Relaxed structures from a DFT study of C at the coincidence interface of Rh(111) with Ta-terminated WC-type TaN(0001)

They can include metastable forms and reference structures, such as a clean host or a free molecule. Learned potentials proposed many of the starting structures, and made any amorphous part.

A periodic cell (CN39Rh96Ta52), relaxed in r2SCAN with the first 42 atoms held:
188
Lattice="10.7495 0 0 -5.3747 9.3093 0 -5.3747 3.1031 24.1894" pbc="T T T"
Rh 2.995 0.157 0.047
Rh 0.379 0.377 0.047
Rh -3.879 7.311 0.047
N 0.799 2.875 20.367
N 3.673 3.554 20.371
N -4.192 4.278 20.402
N -1.276 5.026 20.371
N 1.623 5.718 20.35
N -6.252 6.426 20.367
N -3.349 7.147 20.393
N -0.427 7.853 20.367
N 2.473 8.575 20.371
N -5.403 9.31 20.393
N -2.502 10.007 20.393
N 0.404 10.711 20.402
N -7.465 11.475 20.402
Ta 0.372 4.586 21.834
Ta 3.23 5.201 21.834
Ta 1.268 7.368 21.834
Ta -3.751 8.821 21.839
Ta 5.277 3.033 21.867
Ta -2.529 3.896 21.867
Ta -4.65 5.93 21.858
Ta -1.665 6.715 21.858
Ta -6.618 8.068 21.858
Ta -0.798 9.489 21.858
Ta -8.628 10.225 21.867
Ta -5.806 11.045 21.858
Ta -2.97 11.681 21.858
Rh 0.361 3.271 24.041
Rh 3.103 3.512 24.026
Rh -1.027 5.54 24.026
Rh 1.623 5.718 23.971
Rh -6.376 5.848 24.041
Rh 0.135 8.035 24.041
Rh -7.955 8.103 24.026
Rh -5.049 8.054 24.039
Rh -2.438 8.081 24.039
Rh -3.767 10.329 24.039
Rh -3.614 5.725 24.094
Rh -6.501 10.251 24.094
Rh -1.139 10.488 24.094
Rh 5.675 1.819 2.126
Rh 8.337 1.88 2.125
Rh 4.297 4.127 2.122
Rh -1.112 4.197 2.123
Rh 1.625 4.169 2.114
Rh 6.953 4.158 2.119
Rh 0.264 6.488 2.114
Rh 2.953 6.51 2.116
Rh 1.656 8.843 2.127
Rh 2.994 1.799 2.163
Rh 0.277 1.9 2.17
Rh -2.473 6.49 2.159
Rh 5.589 6.48 2.166
Rh -3.761 8.825 2.237
Rh -1.026 8.788 2.172
Rh 4.321 8.879 2.162
Rh -1.079 1.085 4.336
Rh 4.309 1.052 4.334
Rh 6.995 1.061 4.316
Rh -2.43 3.412 4.31
Rh 0.261 3.425 4.316
Rh 2.947 3.399 4.316
Rh 5.628 3.388 4.308
Rh -3.787 5.722 4.328
Rh -1.078 5.736 4.321
Rh 1.607 5.729 4.308
Rh 4.27 5.719 4.322
Rh 0.284 8.037 4.329
Rh 2.952 8.046 4.329
Rh 1.608 1.075 4.357
Rh -5.127 8.045 4.36
Rh -2.414 8.039 4.359
Rh -1.094 2.626 6.495
Rh 1.582 2.642 6.475
Rh 4.277 2.646 6.487
Rh 6.975 2.621 6.469
Rh -2.419 4.964 6.487
Rh 0.249 4.957 6.518
Rh 2.944 4.958 6.518
Rh 5.637 4.957 6.487
Rh -3.766 7.273 6.518
Rh -1.067 7.288 6.528
Rh 1.6 7.27 6.543
Rh 4.283 7.263 6.53
Rh -5.119 9.593 6.518
Rh -2.436 9.609 6.513
Rh 0.257 9.607 6.506
Rh 2.939 9.582 6.504
Rh 7.005 4.194 8.64
Rh 0.179 1.8 8.687
Rh 2.969 1.847 8.656
Rh 8.288 1.797 8.651
Rh 5.598 1.894 8.65
Rh -1.123 4.176 8.677
Rh 4.329 4.245 8.681
Rh 1.595 4.286 8.69
Rh -2.406 6.527 8.706
Rh 5.675 6.509 8.73
Rh -3.778 8.795 8.699
Rh 1.56 8.827 8.708
Rh 4.29 8.793 8.718
Rh -1.113 8.866 8.731
Rh 0.233 6.521 8.765
Rh 2.952 6.533 8.77
C 1.597 2.689 9.813
Rh -2.438 3.292 10.797
Rh 5.679 3.485 10.814
Rh 1.466 10.393 10.836
Rh -1.032 5.569 11.035
Rh -3.646 5.688 10.961
Rh 4.307 5.83 11.027
Rh -5.094 8.025 11.015
Rh 0.128 8.014 11.047
Rh -2.444 8.09 11.021
Rh 2.768 8.065 11.046
Rh -6.616 10.252 10.998
Rh -3.831 10.314 11.041
Rh -1.124 10.482 10.977
Rh 0.199 3.293 11.079
Rh 3.048 3.526 11.06
Rh 1.586 5.756 11.144
Ta -0.419 1.704 13.223
Ta 2.43 2.352 13.241
Ta 5.297 3.03 13.204
Ta -2.511 3.888 13.193
Ta -4.639 5.925 13.21
Ta -1.662 6.713 13.215
Ta -6.614 8.063 13.217
Ta -3.749 8.8 13.24
Ta -0.798 9.496 13.218
Ta 2.124 10.227 13.206
Ta 0.389 4.6 13.264
Ta 3.237 5.203 13.259
Ta 1.274 7.38 13.258
N -2.078 2.157 14.672
N 0.81 2.869 14.709
N 3.684 3.55 14.706
N -4.179 4.277 14.666
N -1.265 5.022 14.7
N 1.632 5.722 14.736
N 4.504 6.424 14.708
N -3.343 7.138 14.68
N -0.424 7.853 14.71
N 2.478 8.578 14.708
N -5.397 9.3 14.684
N -2.497 9.999 14.682
N 0.407 10.708 14.676
Ta 2.458 2.368 16.107
Ta 5.351 3.081 16.095
Ta -2.511 3.81 16.091
Ta 0.386 4.526 16.116
Ta 3.282 5.233 16.116
Ta -4.581 5.949 16.098
Ta -1.685 6.671 16.102
Ta 1.22 7.39 16.116
Ta -6.637 8.107 16.104
Ta -3.747 8.816 16.101
Ta -0.845 9.529 16.102
Ta 2.05 10.256 16.096
Ta -5.811 10.976 16.102
N 0.801 2.851 17.54
N 3.699 3.556 17.54
N -4.165 4.28 17.536
N -1.279 5.003 17.538
N 1.627 5.717 17.542
N -6.227 6.433 17.539
N -3.341 7.146 17.537
N -0.442 7.865 17.54
N 2.462 8.59 17.54
N -5.399 9.302 17.538
N -2.504 10.007 17.539
N 0.394 10.727 17.538
N -7.469 11.453 17.537
Ta 5.346 3.082 18.98
Ta -2.517 3.813 18.979
Ta 0.38 4.528 18.968
Ta 3.277 5.234 18.968
Ta -4.585 5.952 18.975
Ta -1.689 6.673 18.974
Ta 1.217 7.39 18.968
Ta -6.64 8.109 18.974
Ta -3.75 8.82 18.976
Ta -0.848 9.531 18.977
Ta -8.702 10.257 18.98
Ta -5.816 10.978 18.976
Ta -2.92 11.678 18.975

A periodic cell (CN39Rh96Ta52), relaxed in r2SCAN with the first 42 atoms held:
188
Lattice="10.7495 0 0 -5.3747 9.3093 0 -5.3747 3.1031 24.1894" pbc="T T T"
Rh 2.995 0.157 0.047
Rh 0.379 0.377 0.047
Rh -3.879 7.311 0.047
N 0.799 2.875 20.367
N 3.673 3.554 20.371
N -4.192 4.278 20.402
N -1.276 5.026 20.371
N 1.623 5.718 20.35
N -6.252 6.426 20.367
N -3.349 7.147 20.393
N -0.427 7.853 20.367
N 2.473 8.575 20.371
N -5.403 9.31 20.393
N -2.502 10.007 20.393
N 0.404 10.711 20.402
N -7.465 11.475 20.402
Ta 0.372 4.586 21.834
Ta 3.23 5.201 21.834
Ta 1.268 7.368 21.834
Ta -3.751 8.821 21.839
Ta 5.277 3.033 21.867
Ta -2.529 3.896 21.867
Ta -4.65 5.93 21.858
Ta -1.665 6.715 21.858
Ta -6.618 8.068 21.858
Ta -0.798 9.489 21.858
Ta -8.628 10.225 21.867
Ta -5.806 11.045 21.858
Ta -2.97 11.681 21.858
Rh 0.361 3.271 24.041
Rh 3.103 3.512 24.026
Rh -1.027 5.54 24.026
Rh 1.623 5.718 23.971
Rh -6.376 5.848 24.041
Rh 0.135 8.035 24.041
Rh -7.955 8.103 24.026
Rh -5.049 8.054 24.039
Rh -2.438 8.081 24.039
Rh -3.767 10.329 24.039
Rh -3.614 5.725 24.094
Rh -6.501 10.251 24.094
Rh -1.139 10.488 24.094
Rh 5.627 1.772 2.128
Rh 8.285 1.833 2.129
Rh 1.574 4.128 2.114
Rh 4.25 4.085 2.119
Rh 6.905 4.113 2.12
Rh -1.163 4.152 2.12
Rh 0.219 6.441 2.107
Rh 2.91 6.471 2.119
Rh 1.61 8.796 2.129
Rh 2.942 1.756 2.165
Rh 0.22 1.859 2.175
Rh -2.519 6.443 2.15
Rh 5.548 6.442 2.162
Rh -1.071 8.737 2.166
Rh -3.807 8.782 2.234
Rh 4.275 8.841 2.165
Rh -1.153 1.02 4.345
Rh 4.233 0.974 4.327
Rh 6.919 0.988 4.319
Rh -2.505 3.341 4.317
Rh 2.867 3.327 4.311
Rh 5.552 3.316 4.308
Rh 0.181 3.358 4.322
Rh -3.86 5.653 4.325
Rh -1.16 5.664 4.311
Rh 1.529 5.662 4.304
Rh 4.2 5.652 4.314
Rh -2.489 7.965 4.348
Rh 0.207 7.961 4.321
Rh 2.881 7.982 4.335
Rh 1.533 1.009 4.358
Rh -5.194 7.982 4.362
Rh -1.201 2.532 6.514
Rh 4.175 2.532 6.462
Rh 6.877 2.519 6.476
Rh 1.469 2.551 6.494
Rh -2.521 4.863 6.499
Rh 0.129 4.876 6.507
Rh 2.821 4.876 6.486
Rh 5.54 4.862 6.479
Rh -3.862 7.186 6.519
Rh -1.176 7.187 6.529
Rh 1.499 7.179 6.541
Rh 4.19 7.175 6.528
Rh -5.223 9.511 6.528
Rh -2.53 9.508 6.51
Rh 0.164 9.493 6.499
Rh 2.845 9.491 6.516
Rh 2.775 1.749 8.622
Rh 5.458 1.715 8.617
Rh 6.861 4.047 8.639
Rh 1.423 4.11 8.639
Rh 4.138 4.099 8.583
Rh 0.1 1.717 8.705
Rh 8.169 1.675 8.676
Rh -1.234 4.022 8.733
Rh -2.548 6.383 8.714
Rh 2.822 6.408 8.74
Rh 5.542 6.385 8.717
Rh -3.908 8.724 8.711
Rh -1.248 8.721 8.725
Rh 1.453 8.702 8.728
Rh 4.176 8.697 8.724
Rh 0.113 6.385 8.755
Rh 2.643 3.243 10.702
Rh 5.476 3.243 10.691
Rh -2.646 3.135 10.887
Rh -3.828 5.49 10.943
Rh 4.171 5.623 10.897
Rh 1.267 10.212 10.921
Rh -1.347 10.294 10.9
Rh 0.07 3.215 11.019
Rh -5.234 7.887 11.02
Rh -2.602 7.891 10.996
Rh 2.7 7.918 11.034
Rh -6.702 10.16 11.009
Rh -4 10.241 11.025
Rh -1.203 5.465 11.071
Rh 1.44 5.642 11.089
Rh -0.019 7.876 11.085
C 4.031 3.839 11.888
Ta -0.355 1.744 13.204
Ta 2.58 2.43 13.186
Ta -2.439 3.949 13.214
Ta 0.413 4.606 13.238
Ta -4.557 6.044 13.228
Ta -1.604 6.773 13.233
Ta 1.293 7.408 13.248
Ta -6.584 8.141 13.212
Ta -3.668 8.875 13.212
Ta -0.712 9.55 13.212
Ta 2.19 10.287 13.213
Ta 5.475 3.112 13.28
Ta 3.293 5.274 13.306
N -2.019 2.202 14.676
N 0.869 2.899 14.679
N 3.76 3.602 14.72
N -4.106 4.341 14.703
N -1.212 5.064 14.711
N 1.66 5.759 14.733
N 4.545 6.476 14.713
N -3.29 7.192 14.693
N -0.379 7.9 14.713
N 2.51 8.624 14.707
N -5.344 9.344 14.666
N -2.441 10.048 14.666
N 0.468 10.755 14.699
Ta 2.501 2.402 16.094
Ta 5.397 3.119 16.123
Ta -2.463 3.847 16.105
Ta 0.429 4.556 16.108
Ta 3.318 5.268 16.128
Ta -4.54 5.99 16.11
Ta -1.644 6.708 16.109
Ta 1.254 7.425 16.115
Ta -6.602 8.142 16.102
Ta -3.707 8.854 16.094
Ta -0.806 9.568 16.101
Ta 2.093 10.29 16.103
Ta -5.766 11.007 16.091
N 0.832 2.873 17.532
N 3.724 3.579 17.544
N -4.135 4.307 17.548
N -1.247 5.027 17.54
N 1.652 5.74 17.542
N -6.201 6.46 17.543
N -3.314 7.174 17.541
N -0.414 7.892 17.541
N 2.488 8.613 17.54
N -5.371 9.326 17.534
N -2.477 10.034 17.535
N 0.422 10.749 17.546
N -7.437 11.476 17.539
Ta 5.36 3.094 18.987
Ta -2.501 3.825 18.983
Ta 0.395 4.539 18.966
Ta 3.29 5.246 18.97
Ta -4.571 5.966 18.98
Ta -1.674 6.686 18.976
Ta 1.23 7.401 18.968
Ta -6.626 8.121 18.974
Ta -3.736 8.833 18.974
Ta -0.834 9.543 18.977
Ta -8.688 10.269 18.983
Ta -5.8 10.989 18.973
Ta -2.907 11.69 18.972

A periodic cell (CN39Rh95Ta52), relaxed in r2SCAN with the first 42 atoms held:
187
Lattice="10.7495 0 0 -5.3747 9.3093 0 -5.3747 3.1031 24.1894" pbc="T T T"
Rh 2.995 0.157 0.047
Rh 0.379 0.377 0.047
Rh -3.879 7.311 0.047
N 0.799 2.875 20.367
N 3.673 3.554 20.371
N -4.192 4.278 20.402
N -1.276 5.026 20.371
N 1.623 5.718 20.35
N -6.252 6.426 20.367
N -3.349 7.147 20.393
N -0.427 7.853 20.367
N 2.473 8.575 20.371
N -5.403 9.31 20.393
N -2.502 10.007 20.393
N 0.404 10.711 20.402
N -7.465 11.475 20.402
Ta 0.372 4.586 21.834
Ta 3.23 5.201 21.834
Ta 1.268 7.368 21.834
Ta -3.751 8.821 21.839
Ta 5.277 3.033 21.867
Ta -2.529 3.896 21.867
Ta -4.65 5.93 21.858
Ta -1.665 6.715 21.858
Ta -6.618 8.068 21.858
Ta -0.798 9.489 21.858
Ta -8.628 10.225 21.867
Ta -5.806 11.045 21.858
Ta -2.97 11.681 21.858
Rh 0.361 3.271 24.041
Rh 3.103 3.512 24.026
Rh -1.027 5.54 24.026
Rh 1.623 5.718 23.971
Rh -6.376 5.848 24.041
Rh 0.135 8.035 24.041
Rh -7.955 8.103 24.026
Rh -5.049 8.054 24.039
Rh -2.438 8.081 24.039
Rh -3.767 10.329 24.039
Rh -3.614 5.725 24.094
Rh -6.501 10.251 24.094
Rh -1.139 10.488 24.094
Rh 5.715 1.818 2.132
Rh 8.383 1.877 2.134
Rh 4.337 4.123 2.14
Rh -1.063 4.193 2.14
Rh 1.666 4.166 2.131
Rh 7.002 4.153 2.137
Rh 0.301 6.484 2.127
Rh 2.991 6.503 2.131
Rh 1.695 8.84 2.133
Rh 3.032 1.799 2.174
Rh 0.322 1.897 2.187
Rh -2.432 6.485 2.173
Rh 5.633 6.469 2.188
Rh -3.724 8.823 2.247
Rh -0.99 8.789 2.177
Rh 4.36 8.872 2.174
Rh 4.374 1.057 4.348
Rh 7.06 1.059 4.322
Rh -2.351 3.4 4.328
Rh 5.697 3.386 4.321
Rh -1.009 5.727 4.35
Rh 1.665 5.724 4.342
Rh 4.33 5.708 4.347
Rh 0.343 8.041 4.34
Rh 3.013 8.04 4.344
Rh -1.01 1.072 4.356
Rh 1.675 1.07 4.384
Rh 0.333 3.404 4.363
Rh 3.008 3.391 4.35
Rh -3.717 5.715 4.354
Rh -5.063 8.039 4.383
Rh -2.351 8.041 4.375
Rh -0.995 2.591 6.541
Rh 4.374 2.641 6.514
Rh 7.076 2.621 6.487
Rh -2.316 4.939 6.515
Rh 5.725 4.947 6.521
Rh -3.68 7.262 6.534
Rh -0.976 7.276 6.541
Rh -2.334 9.607 6.538
Rh 0.345 9.62 6.534
Rh 3.012 9.569 6.524
Rh 1.679 2.62 6.567
Rh 0.353 4.931 6.565
Rh 3.017 4.947 6.564
Rh 4.355 7.246 6.557
Rh 1.673 7.266 6.566
Rh -5.042 9.583 6.555
Rh 8.413 1.768 8.681
Rh 3.065 1.861 8.684
Rh 5.736 1.922 8.665
Rh -0.959 4.104 8.73
Rh -3.59 4.173 8.682
Rh 4.408 4.221 8.719
Rh -4.977 6.504 8.742
Rh -2.293 6.51 8.687
Rh -3.666 8.82 8.711
Rh 4.371 8.784 8.73
Rh 0.368 1.773 8.792
Rh 1.715 4.147 8.799
Rh 0.339 6.465 8.769
Rh 3.012 6.512 8.779
Rh -0.997 8.875 8.755
Rh 1.624 8.85 8.76
Rh -2.315 3.173 10.858
Rh 5.826 3.733 10.875
Rh -2.325 8.027 10.925
Rh -3.5 5.763 10.96
Rh 0.155 7.847 11.032
Rh -4.961 8.1 10.997
Rh 2.739 8.12 11.037
Rh -6.546 10.207 10.966
Rh -3.294 10.369 11.034
Rh 0.486 3.195 11.095
Rh 3.251 3.503 11.056
Rh -0.95 5.424 11.06
Rh 1.659 5.689 11.129
Rh 4.336 5.962 11.066
Rh 0.337 10.454 11.118
C 3.91 1.759 11.765
Ta 2.037 10.24 13.103
Ta -0.479 1.729 13.197
Ta 5.272 3.027 13.223
Ta -2.563 3.878 13.193
Ta 3.218 5.196 13.248
Ta -4.673 5.907 13.186
Ta -1.699 6.702 13.19
Ta 1.268 7.375 13.243
Ta 4.117 8.069 13.189
Ta -3.802 8.804 13.204
Ta -0.879 9.442 13.197
Ta 2.302 2.405 13.272
Ta 0.344 4.59 13.254
N -2.13 2.157 14.641
N 0.36 10.699 14.643
N 0.756 2.878 14.722
N 3.65 3.543 14.702
N -4.228 4.27 14.664
N -1.306 5.02 14.698
N 1.604 5.721 14.725
N 4.48 6.425 14.692
N -3.377 7.147 14.65
N -0.459 7.861 14.685
N 2.452 8.599 14.663
N -5.43 9.307 14.663
N -2.54 10.014 14.668
Ta 2.427 2.371 16.111
Ta 5.32 3.08 16.093
Ta -2.543 3.81 16.084
Ta 0.355 4.534 16.113
Ta 3.257 5.237 16.107
Ta -4.609 5.953 16.085
Ta -1.713 6.674 16.087
Ta 1.196 7.395 16.098
Ta -6.662 8.113 16.083
Ta -3.774 8.822 16.082
Ta -0.876 9.53 16.084
Ta 2.022 10.257 16.06
Ta -5.846 10.977 16.089
N 0.777 2.853 17.538
N 3.68 3.558 17.537
N -4.186 4.281 17.53
N -1.3 5.006 17.531
N 1.61 5.721 17.535
N -6.244 6.436 17.528
N -3.359 7.149 17.525
N -0.46 7.867 17.527
N 2.443 8.595 17.522
N -5.419 9.304 17.527
N -2.522 10.008 17.53
N 0.375 10.724 17.524
N -7.492 11.451 17.524
Ta 5.336 3.082 18.977
Ta -2.528 3.813 18.975
Ta 0.37 4.529 18.965
Ta 3.268 5.236 18.964
Ta -4.594 5.954 18.969
Ta -1.699 6.674 18.967
Ta 1.208 7.392 18.96
Ta -6.649 8.11 18.966
Ta -3.76 8.82 18.969
Ta -0.857 9.531 18.969
Ta -8.713 10.257 18.97
Ta -5.827 10.978 18.971
Ta -2.931 11.679 18.974

A slab (CN39Rh96Ta52, net moment 2.5 μB), relaxed in r2SCAN with the first 42 atoms held:
188
Lattice="10.7495 0 0 -5.3747 9.3093 0 0 0 34.85" pbc="T T F"
N 0.803 2.876 13.643
N 3.677 3.555 13.647
N -1.272 5.027 13.647
N 1.627 5.719 13.626
N 4.501 6.427 13.643
N -0.423 7.855 13.643
N 2.477 8.576 13.647
N 10.725 0.002 13.669
N 2.876 0.699 13.669
N 5.783 1.403 13.678
N 8.663 2.167 13.678
N 6.561 4.279 13.678
N -3.345 7.148 13.669
Ta 4.581 0.181 15.133
Ta 7.5 0.917 15.143
Ta -0.427 1.738 15.133
Ta 2.408 2.373 15.134
Ta 5.281 3.034 15.143
Ta 8.224 3.897 15.143
Ta 0.376 4.587 15.11
Ta 3.234 5.202 15.11
Ta 6.103 5.931 15.133
Ta -1.661 6.716 15.134
Ta 1.272 7.369 15.11
Ta 4.135 8.069 15.134
Ta -3.747 8.822 15.115
Rh 1.627 5.719 17.247
Rh 1.612 1.021 17.314
Rh 0.365 3.272 17.317
Rh 3.107 3.513 17.302
Rh -1.023 5.542 17.302
Rh 4.377 5.85 17.317
Rh 0.139 8.036 17.317
Rh -2.434 8.082 17.314
Rh 2.798 8.104 17.302
Rh 5.704 8.055 17.314
Rh 9.627 0.943 17.37
Rh 4.24 1.18 17.37
Rh 7.139 5.726 17.37
Rh 6.875 1.106 17.512
Rh 8.373 3.261 17.512
Rh 5.757 3.482 17.512
C 7.002 2.616 5.427
Ta 4.467 0.172 6.508
Ta 7.425 0.896 6.466
Ta -0.364 1.642 6.508
Ta 2.462 2.368 6.512
Ta 5.301 3.11 6.466
Ta 8.28 3.842 6.466
Ta 0.395 4.52 6.5
Ta 3.283 5.252 6.5
Ta 6.153 6.033 6.508
Ta -1.693 6.672 6.512
Ta 1.204 7.386 6.5
Ta 4.113 8.118 6.512
Ta -3.748 8.822 6.53
N 5.756 1.413 7.947
N 8.667 2.138 7.947
N 6.583 4.297 7.947
N 2.868 0.696 7.979
N 0.814 2.851 7.969
N 3.667 3.578 7.967
N -1.247 5.023 7.967
N 1.627 5.719 7.96
N 4.518 6.449 7.97
N -3.344 7.156 7.98
N -0.45 7.858 7.97
N 2.461 8.556 7.967
N 5.357 9.305 7.98
Ta 4.526 0.228 9.371
Ta 7.416 0.948 9.358
Ta -0.441 1.666 9.371
Ta 2.457 2.376 9.376
Ta 5.35 3.091 9.357
Ta 8.24 3.809 9.357
Ta 0.387 4.527 9.366
Ta 3.28 5.242 9.366
Ta 6.172 5.955 9.372
Ta -1.683 6.672 9.376
Ta 1.214 7.39 9.366
Ta 4.108 8.11 9.376
Ta -3.748 8.822 9.388
N 2.872 0.705 10.816
N 5.768 1.423 10.802
N 8.652 2.144 10.802
N 0.801 2.855 10.805
N 3.699 3.566 10.802
N 6.586 4.282 10.802
N -1.274 5.002 10.802
N 1.627 5.719 10.793
N 4.521 6.436 10.805
N -3.338 7.149 10.816
N -0.441 7.867 10.805
N 2.457 8.59 10.802
N 5.348 9.304 10.816
Ta 2.457 2.374 12.249
Ta 0.384 4.53 12.236
Ta 3.279 5.237 12.236
Ta -1.685 6.674 12.249
Ta 1.219 7.391 12.236
Ta 4.11 8.11 12.249
Ta 4.529 0.224 12.251
Ta 7.422 0.949 12.251
Ta -0.44 1.671 12.251
Ta 5.348 3.086 12.251
Ta 8.236 3.814 12.251
Ta 6.167 5.954 12.251
Ta -3.748 8.822 12.256
Rh 0.277 0.278 19.592
Rh 2.967 0.302 19.591
Rh 5.604 0.266 19.641
Rh 8.291 0.278 19.634
Rh -1.01 2.581 19.64
Rh 1.67 2.637 19.6
Rh 4.335 2.671 19.634
Rh -2.363 4.901 19.634
Rh 0.316 4.92 19.601
Rh 2.978 4.982 19.601
Rh 5.668 5.005 19.64
Rh -1.061 7.226 19.601
Rh -3.731 7.271 19.592
Rh 1.593 7.257 19.601
Rh 4.279 7.297 19.6
Rh 7.004 2.617 19.704
Rh 0.304 1.827 21.802
Rh 2.98 1.844 21.803
Rh 5.649 1.843 21.83
Rh 8.352 1.83 21.829
Rh -1.04 4.148 21.812
Rh 1.645 4.165 21.799
Rh 4.326 4.193 21.812
Rh 7.012 4.177 21.83
Rh -2.402 6.488 21.803
Rh 0.276 6.484 21.799
Rh 2.968 6.51 21.799
Rh 5.663 6.519 21.802
Rh -3.745 8.823 21.791
Rh -1.079 8.814 21.803
Rh 1.603 8.818 21.812
Rh 4.31 8.826 21.803
Rh 1.636 1.064 24.012
Rh 4.314 1.059 24.011
Rh 7.004 1.061 24.013
Rh 9.703 1.064 24.01
Rh 0.297 3.392 24.007
Rh 2.978 3.394 24.005
Rh 5.661 3.397 24.013
Rh 8.355 3.393 24.013
Rh -1.055 5.718 24.005
Rh 1.632 5.72 23.998
Rh 4.315 5.728 24.007
Rh 7.004 5.728 24.011
Rh -2.402 8.045 24.012
Rh 0.284 8.041 24.007
Rh 2.973 8.048 24.005
Rh 5.662 8.051 24.012
Rh 0.288 0.29 26.194
Rh 2.973 0.288 26.194
Rh 5.66 0.288 26.188
Rh 8.35 0.29 26.187
Rh -1.055 2.617 26.187
Rh 1.633 2.617 26.19
Rh 4.317 2.616 26.187
Rh 7.005 2.618 26.187
Rh -2.402 4.946 26.187
Rh 0.287 4.944 26.187
Rh 2.974 4.946 26.187
Rh 5.66 4.947 26.188
Rh -3.746 7.274 26.194
Rh -1.06 7.27 26.19
Rh 1.629 7.271 26.187
Rh 4.317 7.275 26.189
Rh 0.292 1.843 28.344
Rh 2.981 1.841 28.345
Rh 5.666 1.84 28.342
Rh 8.354 1.842 28.342
Rh -1.053 4.168 28.341
Rh 1.637 4.169 28.34
Rh 4.322 4.169 28.341
Rh 7.008 4.169 28.342
Rh -2.399 6.495 28.345
Rh 0.29 6.495 28.34
Rh 2.977 6.497 28.34
Rh 5.663 6.497 28.345
Rh -3.741 8.824 28.35
Rh -1.052 8.821 28.345
Rh 1.634 8.823 28.341
Rh 4.321 8.826 28.345
